Relaxed structures: Ca2TeF2

Biaxial strain was applied to Ca2TeF2 in the (11-20) plane. Positive strain is tensile. Indices refer to the conventional cell of the ordered crystal (P-3m1). The atoms and the rest of the lattice relaxed, so that the only stress is the imposed one.

Ca2TeF2 (P-3m1), relaxed in vdW-DF2 (VASP):
{"group": "P-3m1", "cell": {"a": 4.255, "c": 7.075}, "sites": [["Ca", "2d", "1/3", "2/3", 0.2816], ["F", "2d", "1/3", "2/3", 0.6088], ["Te", "1a", 0, 0, 0]]}

Ca2TeF2 (P-3m1), relaxed in r2SCAN+SOC (our DFT code):
{"group": "P-3m1", "cell": {"a": 4.157, "c": 6.968}, "sites": [["Ca", "2d", "1/3", "2/3", 0.2823], ["F", "2d", "1/3", "2/3", 0.6081], ["Te", "1a", 0, 0, 0]]}

Ca2TeF2 (P-3m1), relaxed in LDA (CP2K):
{"group": "P-3m1", "cell": {"a": 4.06, "c": 6.878}, "sites": [["Ca", "2d", "1/3", "2/3", 0.2815], ["F", "2d", "1/3", "2/3", 0.6109], ["Te", "1a", 0, 0, 0]]}

Ca2TeF2 (P-3m1), -0.5% biaxial strain in the (11-20) plane, relaxed in HSE06 (our DFT code):
{"group": "C2/m", "cell": {"a": 7.196, "b": 4.197, "c": 6.944, "beta": 90.0}, "sites": [["Ca", "4i", 0.1652, 0.5, 0.7186], ["F", "4i", 0.1668, 0.5, 0.3922], ["Te", "2a", 0, 0, 0]]}

Ca2TeF2 (P-3m1), -0.5% biaxial strain in the (11-20) plane, relaxed in PBEsol (our DFT code):
{"group": "C2/m", "cell": {"a": 7.076, "b": 4.126, "c": 6.909, "beta": 90.0}, "sites": [["Ca", "4i", 0.1655, 0.5, 0.7179], ["F", "4i", 0.1671, 0.5, 0.3903], ["Te", "2a", 0, 0, 0]]}

Ca2TeF2 (P-3m1), -0.5% biaxial strain in the (11-20) plane, relaxed in r2SCAN (our DFT code):
{"group": "C2/m", "cell": {"a": 7.166, "b": 4.178, "c": 6.932, "beta": 90.0}, "sites": [["Ca", "4i", 0.1654, 0.5, 0.7179], ["F", "4i", 0.1669, 0.5, 0.3914], ["Te", "2a", 0, 0, 0]]}

Ca2TeF2 (P-3m1), -0.5% biaxial strain in the (11-20) plane, relaxed in vdW-DF2 (VASP):
{"group": "C2/m", "cell": {"a": 7.332, "b": 4.275, "c": 7.04, "beta": 90.0}, "sites": [["Ca", "4i", 0.1654, 0.5, 0.7186], ["F", "4i", 0.167, 0.5, 0.3907], ["Te", "2a", 0, 0, 0]]}

Ca2TeF2 (P-3m1), -0.5% biaxial strain in the (11-20) plane, relaxed in r2SCAN+SOC (our DFT code):
{"group": "C2/m", "cell": {"a": 7.165, "b": 4.177, "c": 6.933, "beta": 90.0}, "sites": [["Ca", "4i", 0.1654, 0.5, 0.7179], ["F", "4i", 0.1669, 0.5, 0.3913], ["Te", "2a", 0, 0, 0]]}

Ca2TeF2 (P-3m1), -0.5% biaxial strain in the (11-20) plane, relaxed in LDA (CP2K):
{"group": "C2/m", "cell": {"a": 6.995, "b": 4.078, "c": 6.843, "beta": 90.0}, "sites": [["Ca", "4i", 0.1658, 0.5, 0.7186], ["F", "4i", 0.1671, 0.5, 0.3886], ["Te", "2a", 0, 0, 0]]}

Ca2TeF2 (P-3m1), -1% biaxial strain in the (11-20) plane, relaxed in HSE06 (our DFT code):
{"group": "C2/m", "cell": {"a": 7.16, "b": 4.219, "c": 6.909, "beta": 90.0}, "sites": [["Ca", "4i", 0.1638, 0.5, 0.7188], ["F", "4i", 0.167, 0.5, 0.3918], ["Te", "2a", 0, 0, 0]]}

Ca2TeF2 (P-3m1), -1% biaxial strain in the (11-20) plane, relaxed in PBEsol (our DFT code):
{"group": "C2/m", "cell": {"a": 7.04, "b": 4.147, "c": 6.874, "beta": 90.0}, "sites": [["Ca", "4i", 0.1643, 0.5, 0.7181], ["F", "4i", 0.1676, 0.5, 0.3898], ["Te", "2a", 0, 0, 0]]}

Ca2TeF2 (P-3m1), -1% biaxial strain in the (11-20) plane, relaxed in r2SCAN (our DFT code):
{"group": "C2/m", "cell": {"a": 7.13, "b": 4.199, "c": 6.897, "beta": 90.0}, "sites": [["Ca", "4i", 0.1642, 0.5, 0.7181], ["F", "4i", 0.1673, 0.5, 0.3908], ["Te", "2a", 0, 0, 0]]}

Ca2TeF2 (P-3m1), -1% biaxial strain in the (11-20) plane, relaxed in vdW-DF2 (VASP):
{"group": "C2/m", "cell": {"a": 7.296, "b": 4.296, "c": 7.005, "beta": 90.0}, "sites": [["Ca", "4i", 0.1642, 0.5, 0.7188], ["F", "4i", 0.1673, 0.5, 0.3902], ["Te", "2a", 0, 0, 0]]}

Ca2TeF2 (P-3m1), -1% biaxial strain in the (11-20) plane, relaxed in r2SCAN+SOC (our DFT code):
{"group": "C2/m", "cell": {"a": 7.129, "b": 4.198, "c": 6.898, "beta": 90.0}, "sites": [["Ca", "4i", 0.1642, 0.5, 0.7181], ["F", "4i", 0.1673, 0.5, 0.3908], ["Te", "2a", 0, 0, 0]]}

Ca2TeF2 (P-3m1), -1% biaxial strain in the (11-20) plane, relaxed in LDA (CP2K):
{"group": "C2/m", "cell": {"a": 6.96, "b": 4.097, "c": 6.809, "beta": 90.0}, "sites": [["Ca", "4i", 0.1649, 0.5, 0.7188], ["F", "4i", 0.1677, 0.5, 0.3882], ["Te", "2a", 0, 0, 0]]}

Ca2TeF2 (P-3m1), -1.5% biaxial strain in the (11-20) plane, relaxed in HSE06 (our DFT code):
{"group": "C2/m", "cell": {"a": 7.124, "b": 4.243, "c": 6.874, "beta": 90.0}, "sites": [["Ca", "4i", 0.1625, 0.5, 0.719], ["F", "4i", 0.1674, 0.5, 0.3913], ["Te", "2a", 0, 0, 0]]}

Ca2TeF2 (P-3m1), -1.5% biaxial strain in the (11-20) plane, relaxed in PBEsol (our DFT code):
{"group": "C2/m", "cell": {"a": 7.005, "b": 4.168, "c": 6.839, "beta": 90.0}, "sites": [["Ca", "4i", 0.1632, 0.5, 0.7182], ["F", "4i", 0.1682, 0.5, 0.3893], ["Te", "2a", 0, 0, 0]]}

Ca2TeF2 (P-3m1), -1.5% biaxial strain in the (11-20) plane, relaxed in r2SCAN (our DFT code):
{"group": "C2/m", "cell": {"a": 7.094, "b": 4.22, "c": 6.862, "beta": 90.0}, "sites": [["Ca", "4i", 0.1631, 0.5, 0.7183], ["F", "4i", 0.1678, 0.5, 0.3904], ["Te", "2a", 0, 0, 0]]}

Ca2TeF2 (P-3m1), -1.5% biaxial strain in the (11-20) plane, relaxed in vdW-DF2 (VASP):
{"group": "C2/m", "cell": {"a": 7.259, "b": 4.319, "c": 6.969, "beta": 90.0}, "sites": [["Ca", "4i", 0.1631, 0.5, 0.7191], ["F", "4i", 0.1678, 0.5, 0.3898], ["Te", "2a", 0, 0, 0]]}

Ca2TeF2 (P-3m1), -1.5% biaxial strain in the (11-20) plane, relaxed in r2SCAN+SOC (our DFT code):
{"group": "C2/m", "cell": {"a": 7.093, "b": 4.22, "c": 6.863, "beta": 90.0}, "sites": [["Ca", "4i", 0.1631, 0.5, 0.7183], ["F", "4i", 0.1678, 0.5, 0.3903], ["Te", "2a", 0, 0, 0]]}

Ca2TeF2 (P-3m1), -1.5% biaxial strain in the (11-20) plane, relaxed in LDA (CP2K):
{"group": "C2/m", "cell": {"a": 6.925, "b": 4.116, "c": 6.774, "beta": 90.0}, "sites": [["Ca", "4i", 0.164, 0.5, 0.7189], ["F", "4i", 0.1685, 0.5, 0.3876], ["Te", "2a", 0, 0, 0]]}

Ca2TeF2 (P-3m1), -1.5% biaxial strain in the (11-20) plane, other dimensions held, relaxed in HSE06 (our DFT code):
{"group": "C2/m", "cell": {"a": 7.124, "b": 4.176, "c": 6.874, "beta": 90.0}, "sites": [["Ca", "4i", 0.1648, 0.5, 0.7188], ["F", "4i", 0.1671, 0.5, 0.3907], ["Te", "2a", 0, 0, 0]]}

Ca2TeF2 (P-3m1), -1.5% biaxial strain in the (11-20) plane, other dimensions held, relaxed in PBEsol (our DFT code):
{"group": "C2/m", "cell": {"a": 7.005, "b": 4.106, "c": 6.839, "beta": 90.0}, "sites": [["Ca", "4i", 0.165, 0.5, 0.7181], ["F", "4i", 0.1675, 0.5, 0.3889], ["Te", "2a", 0, 0, 0]]}

Ca2TeF2 (P-3m1), -1.5% biaxial strain in the (11-20) plane, other dimensions held, relaxed in r2SCAN (our DFT code):
{"group": "C2/m", "cell": {"a": 7.094, "b": 4.158, "c": 6.862, "beta": 90.0}, "sites": [["Ca", "4i", 0.165, 0.5, 0.7181], ["F", "4i", 0.1674, 0.5, 0.3899], ["Te", "2a", 0, 0, 0]]}

Ca2TeF2 (P-3m1), -1.5% biaxial strain in the (11-20) plane, other dimensions held, relaxed in vdW-DF2 (VASP):
{"group": "C2/m", "cell": {"a": 7.259, "b": 4.255, "c": 6.969, "beta": 90.0}, "sites": [["Ca", "4i", 0.165, 0.5, 0.7189], ["F", "4i", 0.1674, 0.5, 0.3893], ["Te", "2a", 0, 0, 0]]}

Ca2TeF2 (P-3m1), -1.5% biaxial strain in the (11-20) plane, other dimensions held, relaxed in r2SCAN+SOC (our DFT code):
{"group": "C2/m", "cell": {"a": 7.093, "b": 4.157, "c": 6.863, "beta": 90.0}, "sites": [["Ca", "4i", 0.165, 0.5, 0.7181], ["F", "4i", 0.1674, 0.5, 0.3899], ["Te", "2a", 0, 0, 0]]}

Ca2TeF2 (P-3m1), -1.5% biaxial strain in the (11-20) plane, other dimensions held, relaxed in LDA (CP2K):
{"group": "C2/m", "cell": {"a": 6.925, "b": 4.059, "c": 6.774, "beta": 90.0}, "sites": [["Ca", "4i", 0.1653, 0.5, 0.7188], ["F", "4i", 0.1677, 0.5, 0.3873], ["Te", "2a", 0, 0, 0]]}
